Relaxed structures from a DFT study of a vacancy of O at the 180° domain wall on (010) in polar orthorhombic (Pca21) ZrO2

They can include metastable forms and reference structures, such as a clean host or a free molecule. Learned potentials proposed many of the starting structures, and made any amorphous part.

The defect with the wall at one place (O111Zr56), relaxed in r2SCAN+rVV10:
167
Lattice="5.0826 5.2714 0 -5.0826 5.2714 0 0.0007 0.0002 35.3542" pbc="T T T"
O -1.226 1.377 0.218
O -3.768 6.533 0.218
O 1.315 6.532 0.218
O -1.226 6.649 0.218
Zr 0.074 2.813 1.161
Zr -2.467 5.098 1.161
Zr 2.616 5.098 1.161
Zr 0.074 8.084 1.161
O -3.116 3.311 2.133
O 1.966 3.311 2.133
O -0.575 4.599 2.133
O -0.575 9.871 2.133
O -0.561 1.962 2.9
O -3.102 5.949 2.9
O 1.98 5.949 2.9
O -0.561 7.233 2.9
Zr 0.103 0.17 3.868
Zr 0.103 5.441 3.868
Zr -2.438 7.741 3.868
Zr 2.645 7.741 3.867
O -1.164 3.869 4.845
O -3.705 4.042 4.845
O 1.377 4.042 4.845
O -1.164 9.141 4.845
O -1.164 1.231 5.244
O -1.164 6.503 5.245
O -3.706 6.68 5.245
O 1.377 6.68 5.245
Zr 0.1 2.802 6.22
Zr -2.441 5.109 6.22
Zr 2.642 5.109 6.221
Zr 0.1 8.073 6.22
O -3.134 3.333 7.215
O 1.948 3.333 7.215
O -0.592 4.579 7.215
O -0.593 9.85 7.215
O -0.589 1.943 7.933
O -3.13 5.969 7.933
O 1.953 5.968 7.934
O -0.588 7.215 7.933
Zr 0.107 0.166 8.924
Zr 0.107 5.437 8.925
Zr -2.434 7.747 8.924
Zr 2.648 7.746 8.925
O -1.157 3.861 9.91
O 1.384 4.05 9.912
O -3.699 4.051 9.91
O -1.158 9.133 9.911
O -1.156 1.226 10.299
O -1.157 6.498 10.298
O -3.698 6.687 10.297
O 1.385 6.686 10.299
Zr 0.108 2.802 11.283
Zr -2.434 5.112 11.282
Zr 2.65 5.111 11.283
Zr 0.107 8.072 11.283
O -3.13 3.335 12.276
O 1.949 3.338 12.283
O -0.589 4.578 12.276
O -0.589 9.849 12.278
O -0.59 1.941 12.994
O -3.132 5.973 12.988
O 1.96 5.972 12.995
O -0.588 7.215 12.994
Zr 0.111 0.169 13.984
Zr 0.115 5.432 13.986
Zr -2.429 7.75 13.989
Zr 2.65 7.752 13.985
O -1.149 3.86 14.97
O -3.695 4.053 14.963
O 1.386 4.059 14.982
O -1.154 9.136 14.975
O -1.141 1.243 15.38
O -1.148 6.486 15.362
O -3.689 6.684 15.355
O 1.39 6.693 15.359
Zr 0.111 2.792 16.341
Zr -2.433 5.099 16.339
Zr 0.104 8.067 16.34
Zr 2.661 5.133 16.364
O -3.137 3.318 17.32
O 1.953 3.333 17.324
O -0.581 9.884 17.332
O -0.615 4.509 17.367
O -3.144 5.952 18.047
O -0.613 7.199 18.035
O 1.928 5.966 18.067
Zr 0.105 0.149 19.047
Zr -2.487 7.734 19.044
Zr 2.615 7.74 19.047
Zr 0.076 5.438 19.056
O -1.178 3.861 20.021
O -3.715 4.037 20.028
O 1.362 4.043 20.023
O -1.185 9.124 20.015
O -1.181 1.231 20.343
O -1.184 6.5 20.417
O -3.715 6.656 20.443
O 1.357 6.664 20.438
Zr 0.094 2.804 21.378
Zr -2.45 5.095 21.406
Zr 2.636 5.104 21.386
Zr 0.08 8.071 21.39
O -0.569 9.876 22.35
O -3.12 3.309 22.368
O 1.97 3.313 22.359
O -0.571 4.592 22.363
O -0.594 1.953 23.105
O -3.122 5.942 23.14
O 1.96 5.94 23.131
O -0.587 7.234 23.129
Zr 0.066 0.175 24.095
Zr 0.068 5.446 24.098
Zr -2.476 7.733 24.098
Zr 2.607 7.729 24.097
O 1.308 3.896 25.043
O -1.232 4.01 25.041
O 3.85 4.012 25.04
O 1.307 9.166 25.044
O -1.203 1.261 25.478
O -1.205 6.531 25.484
O -3.748 6.649 25.484
O 1.337 6.647 25.484
Zr 0.037 2.812 26.427
Zr -2.505 5.096 26.424
Zr 2.579 5.097 26.425
Zr 0.037 8.083 26.426
O -1.857 3.309 27.395
O -4.399 4.6 27.395
O 0.686 4.601 27.395
O -1.857 8.58 27.394
O 0.675 1.963 28.168
O -1.867 5.946 28.167
O 3.218 5.947 28.165
O 0.675 7.235 28.167
Zr 0.018 0.171 29.133
Zr 0.017 5.443 29.133
Zr -2.524 7.738 29.133
Zr 2.559 7.738 29.133
O 1.287 3.875 30.101
O -1.255 4.034 30.101
O 3.828 4.034 30.1
O 1.287 9.147 30.101
O -1.255 1.399 30.513
O -3.796 6.511 30.514
O 1.286 6.511 30.513
O -1.255 6.67 30.513
Zr 0.019 2.807 31.479
Zr -2.522 5.103 31.48
Zr 2.56 5.103 31.48
Zr 0.019 8.078 31.479
O -1.862 3.311 32.447
O -4.404 4.598 32.448
O 0.679 4.598 32.448
O -1.862 8.583 32.447
O 0.689 1.965 33.219
O -1.852 5.944 33.219
O 3.231 5.944 33.219
O 0.689 7.237 33.219
Zr 0.043 0.178 34.187
Zr 0.043 5.449 34.187
Zr -2.498 7.733 34.187
Zr 2.584 7.733 34.187
O -1.198 3.897 35.131
O -3.739 4.013 35.131
O 1.344 4.013 35.131
O -1.198 9.168 35.131
